Relaxed surfaces of CuIn3P2S2 (P-4m2)

Miller indices refer to the conventional cell with roughly a = 4.1 Å, c = 11.4 Å. A slab's termination, or an adsorbate's site, needn't be the most stable one. Unless it was free, the lattice is the bulk crystal's, which may come from another functional.

A (001) slab (CuIn3P2S2), relaxed in r2SCAN with the first 3 atoms held:
8
Lattice="4.082 0 0 0 4.082 0 0 0 24.4537" pbc="T T F"
P 0 2.041 11.29
In 0 0 12.801
P 2.041 0 14.311
Cu 0 0 7.664
S 2.041 0 8.191
In 2.041 2.041 9.862
In 2.041 2.041 15.927
S 0 2.041 17.247
